Relaxed structures from a DFT study of interstitial H near the interface of SiO2 on Si0.75Ge0.25(001) strained to Si

They can include metastable forms and reference structures, such as a clean host or a free molecule. Learned potentials proposed many of the starting structures, and made any amorphous part.

A periodic cell (Ge20H7O69Si113, charge +1), relaxed in r2SCAN:
209
Lattice="10.8886 0 0 0 10.8886 0 0.5327 0.1803 30.2467" pbc="T T T"
O 2.808 8.212 0.146
O 8.324 2.722 0.243
Si 4.389 4.124 0.613
Si 1.644 7.119 0.57
Si 3.931 9.336 0.606
Si 1.272 1.296 0.685
Si 7.24 1.579 0.738
Si 7.445 7.386 0.728
Si 9.134 9.111 0.713
Si 9.437 3.799 0.816
Si 2.793 5.427 1.824
Si 5.58 8.216 1.916
Si 2.82 0.06 1.95
Si 5.672 2.785 2.038
Si 8.307 5.539 1.952
Si 0.085 8.224 1.95
Si 8.283 10.854 2.066
Si 0.049 2.636 2.158
Si 4.196 6.786 3.213
Si 4.204 1.421 3.306
Si 1.488 4.097 3.312
Si 1.468 9.573 3.319
Si 6.989 4.162 3.378
Si 9.69 6.823 3.353
Si 6.845 9.564 3.386
Si 9.609 1.289 3.471
Si 2.879 8.184 4.62
Si 2.862 2.78 4.705
Si 8.312 2.758 4.747
Ge 5.501 5.454 4.713
Si 8.287 8.201 4.701
Ge 5.502 0.04 4.772
Ge 0.12 5.442 4.762
Ge 0.124 10.856 4.813
Ge 1.494 1.434 6.146
Si 4.162 4.106 6.15
Ge 1.53 6.883 6.101
Ge 6.888 6.864 6.108
Si 4.136 9.528 6.114
Ge 6.915 1.437 6.152
Si 9.622 4.081 6.154
Si 9.595 9.531 6.156
Si 5.532 2.777 7.54
Si 8.199 5.42 7.471
Si 5.514 8.215 7.516
Si 0.131 8.251 7.489
Si 2.83 10.896 7.522
Si 8.281 10.917 7.532
Si 10.995 2.777 7.575
Si 2.83 5.469 7.553
H 10.808 5.612 7.899
Si 9.852 6.591 8.659
Si 4.219 1.353 8.852
Si 9.639 1.381 8.912
Si 1.541 4.051 8.932
Si 6.927 4.083 8.91
Si 4.199 6.833 8.904
Si 1.487 9.54 8.896
Si 6.966 9.49 8.857
Si 8.347 8.108 10.212
Si 2.925 2.703 10.291
Si 8.302 2.751 10.297
Ge 5.561 5.44 10.3
Si 2.85 8.197 10.279
Ge 5.567 10.873 10.273
Ge 11.003 10.876 10.301
Ge 0.183 5.345 10.405
Si 9.624 9.45 11.629
Ge 1.549 1.362 11.692
Ge 6.905 1.407 11.702
Si 4.234 4.058 11.708
Ge 1.543 6.808 11.727
Ge 7.004 6.809 11.687
Si 4.182 9.551 11.679
Si 9.641 4.04 11.754
Si 10.949 8.11 13.042
Si 5.575 8.229 13.007
Si 8.235 10.807 12.983
Si 11.063 2.7 13.083
Si 2.935 5.412 13.106
Si 8.332 5.42 13.138
Si 2.874 10.893 13.149
Si 5.553 2.777 13.181
Si 9.624 1.26 14.26
Si 1.445 9.422 14.34
Si 1.569 4.047 14.439
Si 4.303 6.866 14.392
Si 6.902 9.516 14.435
Si 6.986 4.118 14.539
Si 9.659 6.793 14.521
Si 4.199 1.41 14.569
Si 10.92 10.739 15.614
Si 8.4 2.632 15.716
Si 2.83 8.141 15.715
Ge 11.103 5.405 15.847
Si 8.287 8.214 15.828
Ge 5.79 5.731 15.883
Ge 5.599 10.911 15.913
Si 3.045 2.961 15.976
O 1.085 0.903 16.297
Si 10.092 3.607 17.007
Si 4.222 4.594 17.118
Si 3.975 9.608 17.099
Si 9.437 9.75 17.126
Si 7.316 1.155 17.171
Si 1.829 6.57 17.151
Si 0.827 1.996 17.469
O 2.339 2.609 17.471
Ge 6.958 7.18 17.529
O 3.035 5.593 17.675
O 8.383 10.897 17.668
H 3.038 10.541 17.782
O 5.031 3.976 18.383
H 9.642 3.97 18.361
O 10.003 8.96 18.443
O 6.816 2.012 18.461
O 1.121 7.224 18.458
Si 5.349 8.572 18.629
O 11.212 1.179 18.767
Si 6.338 3.405 19.137
O 7.564 4.476 19.163
O 9.612 6.41 19.206
Si 10.648 7.671 19.201
Si 8.031 6.025 19.405
O 5.937 9.87 19.463
O 4.752 7.541 19.76
Si 10.934 1.235 20.361
O 5.872 3.106 20.635
O 9.343 1.183 20.718
O 11.051 8.14 20.691
O 0.689 2.615 20.865
O 4.649 0.801 21.031
O 7.759 6.339 20.983
Si 5.643 10.421 20.968
O 0.715 10.782 20.99
O 3.272 2.997 21.228
Si 4.558 7.677 21.372
Si 4.72 2.356 21.482
O 1.588 4.982 21.62
Si 10.943 9.449 21.641
O 7.047 10.904 21.577
O 3.031 7.284 21.721
Si 8.602 0.269 21.849
Si 1.79 3.363 21.776
O 4.94 9.203 21.783
O 9.362 9.728 21.884
O 5.514 6.667 22.182
Si 7.012 6.12 22.415
Si 2.325 6.085 22.548
O 6.995 4.562 22.873
O 5.201 2.546 23.018
O 0.794 9.174 23.041
O 8.741 1 23.274
O 1.524 2.827 23.274
O 3.474 5.258 23.335
O 7.678 6.99 23.605
O 1.339 6.695 23.665
Si 6.205 3.519 23.843
H 1.974 3.233 24.022
Si 0.656 8.057 24.198
O 10.007 7.736 24.474
Si 8.088 1.225 24.726
O 7.205 2.58 24.695
O 5.343 4.394 24.9
Si 3.916 5.139 24.875
Si 8.567 7.23 24.935
O 7.185 10.812 25.128
O 2.745 4.221 25.532
O 1.329 8.592 25.548
O 4.025 6.596 25.553
O 8.694 5.82 25.741
O 9.313 1.44 25.759
O 7.958 8.382 25.908
O 5.436 8.844 25.928
H 2.797 10.602 26.035
Si 6.88 9.572 26.133
O 0.744 2.716 26.372
Si 4.536 7.685 26.638
Si 2.134 9.45 26.655
Si 2.02 3.592 26.829
Si 10.147 2.256 26.866
O 9.345 3.626 27.218
Si 8.949 5.202 27.214
O 3.254 8.436 27.287
O 3.093 2.64 27.571
O 5.265 4.179 27.646
O 6.916 10.206 27.634
O 5.396 6.86 27.75
O 1.615 4.814 27.798
O 1.107 9.995 27.788
O 10.16 6.056 27.91
O 5.355 1.471 27.95
O 10.353 1.223 28.109
O 7.588 5.37 28.065
Si 4.548 2.841 28.234
Si 6.004 5.469 28.317
Si 6.142 0.26 28.693
Si 0.564 5.566 28.76
Si 11.017 10.793 28.791
O 9.904 9.763 29.386
O 1.361 6.774 29.486
H 7.689 7.33 29.543
O 5.093 10.225 29.52
O 7.208 0.967 29.679
O 4.405 3.128 29.829
O 10.909 4.497 29.839
H 2.319 2.408 29.926
O 5.74 5.391 29.927
O 0.926 0.354 30.126

A periodic cell (Ge20H7O69Si113, charge +1), relaxed in r2SCAN:
209
Lattice="10.8886 0 0 0 10.8886 0 0.5327 0.1803 30.2467" pbc="T T T"
O 2.821 8.216 0.133
O 8.336 2.743 0.22
Si 4.409 4.124 0.61
Si 1.657 7.122 0.551
Si 3.941 9.34 0.599
Si 1.288 1.293 0.692
Si 7.261 1.595 0.721
Si 7.461 7.394 0.731
Si 9.153 9.119 0.72
Si 9.458 3.8 0.811
Si 2.794 5.42 1.795
Si 8.33 5.543 1.94
Si 0.108 8.221 1.941
Si 5.586 8.218 1.907
Si 2.837 0.056 1.951
Si 5.695 2.786 2.032
Si 8.307 10.883 2.052
Si 0.053 2.622 2.16
Si 4.171 6.794 3.193
Si 4.227 1.422 3.304
Si 1.507 4.085 3.299
Si 9.719 6.81 3.344
Si 1.476 9.572 3.321
Si 7.02 4.166 3.373
Si 6.851 9.597 3.352
Si 9.618 1.294 3.501
Si 2.872 8.186 4.63
Si 8.355 8.268 4.63
Si 2.886 2.772 4.693
Ge 0.158 5.431 4.749
Ge 5.468 5.421 4.657
Ge 5.516 0.042 4.772
Si 8.312 2.764 4.772
Ge 0.134 10.837 4.823
Ge 6.696 7.11 5.86
Ge 1.543 1.396 6.137
Ge 1.557 6.843 6.119
Si 4.139 9.535 6.118
Ge 6.945 1.411 6.168
Si 9.73 4.015 6.156
Si 4.194 4.082 6.16
Si 9.631 9.498 6.193
H 7.573 6.046 6.79
Si 5.563 2.752 7.542
Si 2.877 5.451 7.538
Si 0.143 8.162 7.52
Si 2.85 10.886 7.532
Si 8.31 10.898 7.545
Si 0.171 2.702 7.567
Si 5.501 8.259 7.557
Si 8.517 5.229 7.735
Si 4.202 1.381 8.876
Si 9.664 1.361 8.927
Si 1.539 4.066 8.902
Si 4.217 6.817 8.914
Si 9.72 6.823 8.934
Si 1.498 9.515 8.893
Si 6.946 9.547 8.901
Si 6.943 4.022 8.967
Si 8.304 8.164 10.24
Si 2.905 2.736 10.282
Si 8.33 2.709 10.337
Ge 5.592 5.445 10.313
Ge 11.046 5.391 10.307
Si 2.871 8.197 10.283
Ge 5.542 10.909 10.279
Ge 11.018 10.853 10.309
Ge 1.553 1.37 11.692
Ge 6.904 1.395 11.736
Si 4.237 4.064 11.71
Si 9.675 4.059 11.729
Ge 1.547 6.795 11.701
Ge 6.997 6.83 11.721
Si 9.616 9.471 11.661
Si 4.184 9.564 11.694
Si 10.954 8.099 13.024
Si 5.573 8.236 13.015
Si 8.243 10.81 13.011
Si 11.061 2.713 13.069
Si 2.936 5.427 13.091
Si 8.354 5.428 13.118
Si 2.877 10.902 13.147
Si 5.556 2.781 13.181
Si 9.623 1.285 14.267
Si 1.438 9.428 14.328
Si 1.575 4.053 14.428
Si 4.29 6.884 14.392
Si 6.994 4.133 14.525
Si 9.667 6.797 14.519
Si 6.897 9.52 14.452
Si 4.202 1.416 14.576
Si 10.916 10.75 15.601
Si 8.395 2.649 15.719
Si 2.823 8.157 15.713
Ge 11.11 5.407 15.837
Si 8.291 8.215 15.824
Ge 5.791 5.742 15.863
Ge 5.597 10.916 15.92
Si 3.046 2.97 15.964
O 1.094 0.898 16.292
Si 10.097 3.613 17.001
Si 4.228 4.601 17.101
Si 1.833 6.576 17.141
Si 3.97 9.615 17.105
Si 9.44 9.755 17.115
Si 7.316 1.16 17.169
Si 0.831 1.998 17.457
O 2.338 2.618 17.46
Ge 6.957 7.182 17.52
O 3.046 5.605 17.66
O 8.386 10.903 17.66
H 3.035 10.543 17.799
O 5.039 3.98 18.364
H 9.663 3.984 18.359
O 10.013 8.967 18.432
O 6.82 2.012 18.465
O 1.124 7.221 18.452
Si 5.353 8.573 18.624
O 11.217 1.185 18.761
Si 6.341 3.41 19.128
O 7.569 4.478 19.155
O 9.612 6.418 19.196
Si 10.652 7.675 19.19
Si 8.032 6.029 19.394
O 5.947 9.868 19.459
O 4.765 7.54 19.761
Si 10.938 1.238 20.353
O 5.868 3.121 20.627
O 9.347 1.185 20.712
O 11.057 8.143 20.681
O 0.69 2.617 20.864
O 4.66 0.805 21.022
O 7.761 6.342 20.974
Si 5.651 10.423 20.962
O 0.72 10.785 20.982
O 3.274 2.993 21.232
Si 4.569 7.68 21.372
Si 4.726 2.36 21.476
O 1.597 4.983 21.616
Si 10.949 9.45 21.63
O 7.053 10.907 21.576
O 3.043 7.285 21.721
Si 8.609 0.269 21.842
Si 1.791 3.363 21.775
O 4.945 9.208 21.78
O 9.368 9.728 21.877
O 5.525 6.675 22.19
Si 7.023 6.122 22.409
Si 2.335 6.085 22.544
O 7.006 4.564 22.867
O 5.214 2.546 23.011
O 0.799 9.174 23.03
O 8.753 0.997 23.27
O 1.519 2.833 23.274
O 3.482 5.257 23.334
O 7.701 6.989 23.598
O 1.348 6.695 23.661
Si 6.218 3.519 23.835
H 1.98 3.232 24.019
Si 0.67 8.06 24.189
O 10.023 7.742 24.484
Si 8.1 1.225 24.721
O 7.217 2.581 24.689
O 5.357 4.394 24.895
Si 3.929 5.137 24.871
Si 8.582 7.229 24.931
O 7.197 10.813 25.127
O 2.764 4.213 25.532
O 1.355 8.6 25.533
O 4.038 6.593 25.553
O 8.709 5.819 25.738
O 9.325 1.44 25.755
O 7.965 8.378 25.905
O 5.446 8.846 25.926
H 2.817 10.61 26.043
Si 6.891 9.571 26.129
O 0.758 2.712 26.373
Si 4.547 7.685 26.634
Si 2.15 9.453 26.649
Si 2.034 3.589 26.827
Si 10.159 2.253 26.863
O 9.357 3.624 27.218
Si 8.96 5.199 27.21
O 3.266 8.436 27.284
O 3.103 2.64 27.581
O 5.272 4.183 27.644
O 6.929 10.203 27.632
O 5.408 6.864 27.75
O 1.627 4.816 27.792
O 1.113 9.988 27.777
O 5.372 1.474 27.94
O 10.167 6.051 27.914
O 10.364 1.221 28.107
O 7.599 5.37 28.061
Si 4.564 2.841 28.231
Si 6.015 5.472 28.313
Si 6.158 0.264 28.686
Si 0.579 5.568 28.754
Si 11.034 10.793 28.785
O 9.923 9.767 29.394
O 1.372 6.787 29.467
H 7.716 7.332 29.545
O 5.108 10.235 29.519
O 7.224 0.972 29.672
O 4.436 3.12 29.83
O 10.944 4.504 29.849
O 5.756 5.394 29.924
H 2.344 2.424 29.955
O 0.958 0.354 30.111

A periodic cell (Ge20H7O69Si113, charge +1), relaxed in r2SCAN:
209
Lattice="10.8886 0 0 0 10.8886 0 0.5327 0.1803 30.2467" pbc="T T T"
O 2.793 8.201 0.126
O 8.319 2.711 0.228
Si 4.399 4.113 0.615
Si 1.648 7.096 0.567
Si 3.921 9.317 0.586
Si 1.275 1.274 0.689
Si 7.244 1.565 0.736
Si 7.449 7.373 0.73
Si 9.136 9.102 0.719
Si 9.439 3.775 0.809
Si 2.809 5.415 1.826
Si 2.828 0.039 1.943
Si 8.318 5.52 1.941
Si 0.089 8.201 1.938
Si 5.559 8.194 1.888
Si 5.68 2.769 2.033
Si 8.29 10.85 2.068
Si 0.047 2.611 2.156
Si 4.207 6.771 3.236
Si 4.205 1.41 3.302
Si 1.494 4.079 3.301
Si 9.697 6.807 3.345
Si 1.481 9.537 3.306
Si 6.803 9.566 3.34
Si 7.002 4.148 3.375
Si 9.61 1.279 3.495
Si 2.888 8.179 4.633
Si 8.219 8.17 4.617
Si 2.874 2.77 4.69
Ge 0.12 5.408 4.745
Ge 5.541 5.444 4.726
Ge 5.496 0.029 4.767
Si 8.313 2.757 4.763
Ge 0.183 10.846 4.803
Si 9.402 9.684 5.958
Si 4.199 4.075 6.142
Ge 1.582 6.79 6.088
Ge 6.944 6.84 6.142
Si 4.164 9.498 6.129
Ge 1.538 1.413 6.158
Ge 6.903 1.437 6.153
Si 9.665 4.051 6.172
H 10.013 8.572 6.91
Si 5.542 2.767 7.55
Si 2.894 5.425 7.546
Si 8.312 5.422 7.512
Si 5.545 8.19 7.522
Si 2.868 10.879 7.52
Si 8.245 0.049 7.56
Si 0.132 2.729 7.558
Si 0.334 7.944 7.741
Si 4.202 1.373 8.879
Si 9.65 1.375 8.919
Si 1.53 4.053 8.901
Si 6.955 4.083 8.902
Si 4.217 6.823 8.913
Si 6.922 9.515 8.893
Si 1.524 9.557 8.933
Si 9.649 6.712 8.954
Si 8.309 8.156 10.233
Si 2.897 2.724 10.28
Si 8.303 2.74 10.299
Ge 5.582 5.433 10.3
Ge 11.033 5.35 10.326
Si 2.874 8.185 10.299
Ge 5.54 10.898 10.278
Ge 10.987 10.864 10.319
Ge 1.544 1.366 11.696
Ge 6.898 1.409 11.713
Si 9.656 4.031 11.74
Si 4.228 4.06 11.704
Ge 1.526 6.784 11.697
Ge 6.986 6.821 11.71
Si 9.602 9.462 11.665
Si 4.184 9.561 11.702
Si 10.944 8.093 13.025
Si 5.569 8.224 13.015
Si 8.227 10.816 12.999
Si 11.048 2.697 13.078
Si 2.924 5.42 13.086
Si 8.342 5.421 13.115
Si 2.868 10.894 13.149
Si 5.545 2.775 13.173
Si 9.61 1.269 14.271
Si 1.429 9.419 14.329
Si 1.563 4.048 14.426
Si 4.281 6.873 14.389
Si 6.889 9.52 14.445
Si 6.982 4.125 14.522
Si 9.655 6.79 14.517
Si 4.193 1.412 14.573
Si 10.906 10.737 15.604
Si 8.383 2.641 15.716
Si 2.815 8.147 15.711
Ge 11.098 5.401 15.835
Si 8.281 8.212 15.819
Ge 5.78 5.732 15.863
Ge 5.586 10.909 15.917
Si 3.035 2.964 15.961
O 1.082 0.892 16.288
Si 10.085 3.606 16.998
Si 4.216 4.594 17.101
Si 1.822 6.568 17.139
Si 3.96 9.606 17.102
Si 9.429 9.748 17.117
Si 7.305 1.153 17.168
Si 0.819 1.992 17.454
O 2.327 2.611 17.456
Ge 6.948 7.176 17.515
O 3.034 5.598 17.661
O 8.375 10.896 17.66
H 3.023 10.534 17.794
O 5.026 3.97 18.364
H 9.651 3.976 18.356
O 1.113 7.216 18.449
O 9.998 8.958 18.435
O 6.809 2.005 18.464
Si 5.344 8.565 18.622
O 11.206 1.179 18.757
Si 6.329 3.403 19.126
O 7.557 4.471 19.15
O 9.602 6.409 19.196
Si 10.641 7.667 19.19
Si 8.022 6.021 19.392
O 5.935 9.863 19.455
O 4.759 7.532 19.761
Si 10.928 1.233 20.35
O 5.859 3.115 20.626
O 9.338 1.181 20.711
O 11.048 8.135 20.68
O 0.682 2.612 20.858
O 4.648 0.799 21.018
O 7.75 6.332 20.972
Si 5.64 10.418 20.958
O 0.709 10.779 20.978
O 3.265 2.99 21.229
Si 4.562 7.674 21.372
Si 4.716 2.354 21.473
O 1.587 4.978 21.617
Si 10.938 9.444 21.627
O 7.042 10.903 21.57
O 3.035 7.278 21.72
Si 8.598 0.263 21.839
Si 1.782 3.358 21.771
O 4.936 9.203 21.777
O 9.356 9.721 21.87
O 5.518 6.672 22.192
Si 7.015 6.114 22.409
Si 2.326 6.08 22.544
O 6.994 4.555 22.868
O 5.202 2.538 23.009
O 0.786 9.171 23.028
O 8.741 0.986 23.269
O 1.51 2.824 23.269
O 3.472 5.251 23.336
O 7.697 6.977 23.597
O 1.338 6.692 23.659
Si 6.206 3.51 23.835
H 1.97 3.222 24.016
Si 0.661 8.058 24.189
O 10.015 7.739 24.49
Si 8.085 1.212 24.719
O 7.205 2.57 24.687
O 5.345 4.383 24.895
Si 3.917 5.125 24.873
Si 8.575 7.221 24.933
O 7.182 10.801 25.124
O 2.751 4.197 25.528
O 1.351 8.6 25.529
O 4.024 6.578 25.561
O 8.705 5.812 25.741
O 9.31 1.426 25.755
O 7.951 8.367 25.904
O 5.431 8.833 25.928
Si 6.876 9.559 26.128
H 2.81 10.605 26.061
O 0.746 2.693 26.371
Si 4.534 7.673 26.639
Si 2.14 9.444 26.655
Si 2.023 3.571 26.823
Si 10.147 2.239 26.861
O 9.348 3.612 27.214
Si 8.951 5.188 27.212
O 3.252 8.422 27.289
O 3.094 2.624 27.576
O 5.258 4.174 27.646
O 6.915 10.194 27.629
O 1.614 4.796 27.788
O 5.397 6.854 27.755
O 1.097 9.972 27.783
O 10.157 6.035 27.924
O 5.367 1.469 27.953
O 10.349 1.207 28.106
O 7.587 5.355 28.059
Si 4.55 2.833 28.235
Si 6.005 5.461 28.315
Si 6.143 0.247 28.689
Si 0.567 5.538 28.759
Si 11.015 10.778 28.787
O 9.902 9.753 29.393
O 1.364 6.742 29.491
H 7.712 7.315 29.542
O 5.082 10.215 29.505
O 7.208 0.935 29.69
O 4.409 3.119 29.831
O 10.925 4.46 29.838
H 2.331 2.397 29.945
O 5.748 5.38 29.927
O 0.933 0.338 30.117

A periodic cell (Ge20H7O69Si113, charge +1), relaxed in r2SCAN:
209
Lattice="10.8886 0 0 0 10.8886 0 0.5327 0.1803 30.2467" pbc="T T T"
O 2.817 8.211 0.147
O 8.324 2.729 0.242
Si 4.388 4.132 0.609
Si 1.653 7.12 0.572
Si 3.938 9.334 0.616
Si 1.278 1.283 0.692
Si 7.245 1.582 0.739
Si 7.446 7.392 0.739
Si 9.134 9.122 0.716
Si 9.443 3.797 0.818
Si 2.808 5.435 1.827
Si 8.318 5.541 1.947
Si 0.093 8.238 1.932
Si 5.58 8.216 1.931
Si 2.825 0.052 1.96
Si 5.663 2.78 2.022
Si 8.283 10.864 2.073
Si 0.048 2.623 2.157
Si 4.195 6.791 3.244
Si 4.211 1.418 3.313
Si 1.505 4.079 3.293
Si 9.692 6.85 3.335
Si 1.466 9.568 3.331
Si 6.97 4.173 3.359
Si 6.848 9.57 3.393
Si 9.62 1.283 3.49
Si 2.868 8.185 4.645
Si 8.251 2.723 4.72
Si 2.885 2.789 4.701
Ge 0.178 5.481 4.7
Ge 5.521 5.463 4.731
Si 8.293 8.21 4.697
Ge 5.503 0.033 4.78
Ge 0.107 10.822 4.831
Si 9.441 4.294 5.935
Ge 1.555 1.368 6.115
Ge 1.545 6.854 6.145
Ge 6.906 6.889 6.125
Si 4.153 9.51 6.135
Ge 6.919 1.408 6.189
Si 4.201 4.088 6.156
Si 9.61 9.478 6.192
H 10.303 3.529 7.027
Si 2.886 5.453 7.541
Si 8.241 5.5 7.534
Si 5.53 8.218 7.536
Si 11.008 8.166 7.54
Si 2.861 10.867 7.544
Si 8.294 10.88 7.546
Si 5.546 2.763 7.557
Si 0.351 2.513 7.798
Si 4.2 1.378 8.886
Si 6.952 4.08 8.906
Si 4.215 6.834 8.924
Si 9.666 6.795 8.886
Si 1.489 9.512 8.902
Si 6.923 9.534 8.909
Si 9.617 1.313 8.988
Si 1.59 4.097 8.974
Si 8.305 8.158 10.235
Si 2.932 2.728 10.327
Si 8.307 2.757 10.317
Ge 5.587 5.441 10.307
Ge 11.003 5.404 10.295
Si 2.861 8.198 10.293
Ge 11.02 10.829 10.349
Ge 5.537 10.908 10.289
Ge 1.547 1.372 11.715
Ge 6.897 1.418 11.723
Si 4.251 4.076 11.736
Si 9.665 4.063 11.734
Ge 1.522 6.794 11.694
Ge 6.987 6.833 11.719
Si 9.598 9.455 11.682
Si 4.174 9.567 11.703
Si 10.947 8.095 13.039
Si 5.565 8.238 13.019
Si 8.23 10.825 13.007
Si 11.049 2.719 13.078
Si 2.92 5.434 13.093
Si 8.343 5.434 13.123
Si 5.559 2.784 13.198
Si 2.873 10.901 13.163
Si 9.613 1.287 14.273
Si 1.429 9.427 14.339
Si 1.566 4.059 14.436
Si 4.278 6.888 14.395
Si 6.993 4.138 14.539
Si 9.656 6.796 14.531
Si 6.888 9.529 14.452
Si 4.198 1.42 14.586
Si 10.908 10.753 15.607
Si 8.39 2.653 15.731
Si 2.816 8.159 15.724
Ge 11.101 5.41 15.848
Si 8.283 8.224 15.826
Ge 5.781 5.747 15.868
Ge 5.59 10.918 15.93
Si 3.039 2.973 15.969
O 1.086 0.903 16.294
Si 10.093 3.615 17.014
Si 4.22 4.604 17.108
Si 3.962 9.619 17.114
Si 9.432 9.76 17.122
Si 7.309 1.163 17.179
Si 1.825 6.578 17.151
Si 0.826 2 17.463
O 2.334 2.618 17.466
Ge 6.949 7.19 17.523
O 3.038 5.606 17.67
O 8.38 10.906 17.67
H 3.026 10.548 17.806
O 5.031 3.98 18.369
H 9.661 3.983 18.373
O 10.007 8.97 18.437
O 6.814 2.015 18.475
O 1.118 7.223 18.463
Si 5.347 8.579 18.632
O 11.212 1.184 18.765
Si 6.334 3.415 19.134
O 7.562 4.484 19.156
O 9.603 6.424 19.204
Si 10.644 7.679 19.198
Si 8.023 6.035 19.398
O 5.94 9.877 19.465
O 4.764 7.545 19.771
Si 10.932 1.245 20.357
O 5.863 3.13 20.634
O 9.342 1.195 20.719
O 11.047 8.15 20.688
O 0.685 2.627 20.86
O 4.651 0.815 21.024
O 7.748 6.345 20.978
Si 5.644 10.434 20.967
O 0.713 10.793 20.99
O 3.267 3.005 21.233
Si 4.564 7.691 21.381
Si 4.718 2.369 21.479
O 1.589 4.995 21.614
Si 10.94 9.459 21.637
O 7.045 10.92 21.579
O 3.037 7.296 21.726
Si 8.601 0.28 21.848
Si 1.784 3.374 21.773
O 4.939 9.22 21.786
O 9.359 9.738 21.883
O 5.52 6.689 22.204
Si 7.016 6.13 22.416
Si 2.326 6.095 22.544
O 6.995 4.572 22.877
O 5.203 2.553 23.016
O 0.791 9.184 23.036
O 8.742 1.006 23.277
O 1.509 2.845 23.271
O 3.473 5.265 23.334
O 7.702 6.993 23.602
O 1.338 6.703 23.662
Si 6.205 3.526 23.842
H 1.965 3.246 24.018
Si 0.665 8.069 24.196
O 10.019 7.753 24.499
Si 8.086 1.23 24.727
O 7.203 2.586 24.696
O 5.341 4.399 24.901
Si 3.915 5.145 24.872
Si 8.578 7.237 24.939
O 7.184 10.818 25.131
O 2.744 4.225 25.529
O 1.357 8.609 25.535
O 4.023 6.599 25.556
O 8.706 5.827 25.748
O 9.309 1.444 25.765
O 7.955 8.384 25.91
O 5.434 8.847 25.929
Si 6.878 9.575 26.133
H 2.812 10.618 26.065
O 0.747 2.715 26.369
Si 4.537 7.687 26.639
Si 2.144 9.457 26.66
Si 2.024 3.59 26.824
Si 10.151 2.258 26.867
O 9.352 3.63 27.223
Si 8.957 5.207 27.219
O 3.258 8.438 27.296
O 3.099 2.639 27.563
O 5.274 4.179 27.646
O 6.914 10.205 27.636
O 5.401 6.862 27.749
O 1.619 4.808 27.801
O 1.1 9.986 27.786
O 10.167 6.055 27.924
O 5.36 1.474 27.964
O 10.362 1.229 28.112
O 7.595 5.375 28.069
Si 4.551 2.845 28.233
Si 6.011 5.472 28.316
Si 6.148 0.26 28.699
Si 0.573 5.56 28.765
Si 11.018 10.794 28.79
O 9.897 9.775 29.39
O 1.375 6.766 29.491
O 5.103 10.229 29.535
H 7.692 7.333 29.554
O 7.221 0.96 29.683
O 4.393 3.142 29.825
O 10.925 4.491 29.849
H 2.329 2.403 29.943
O 5.747 5.395 29.926
O 0.937 0.344 30.123
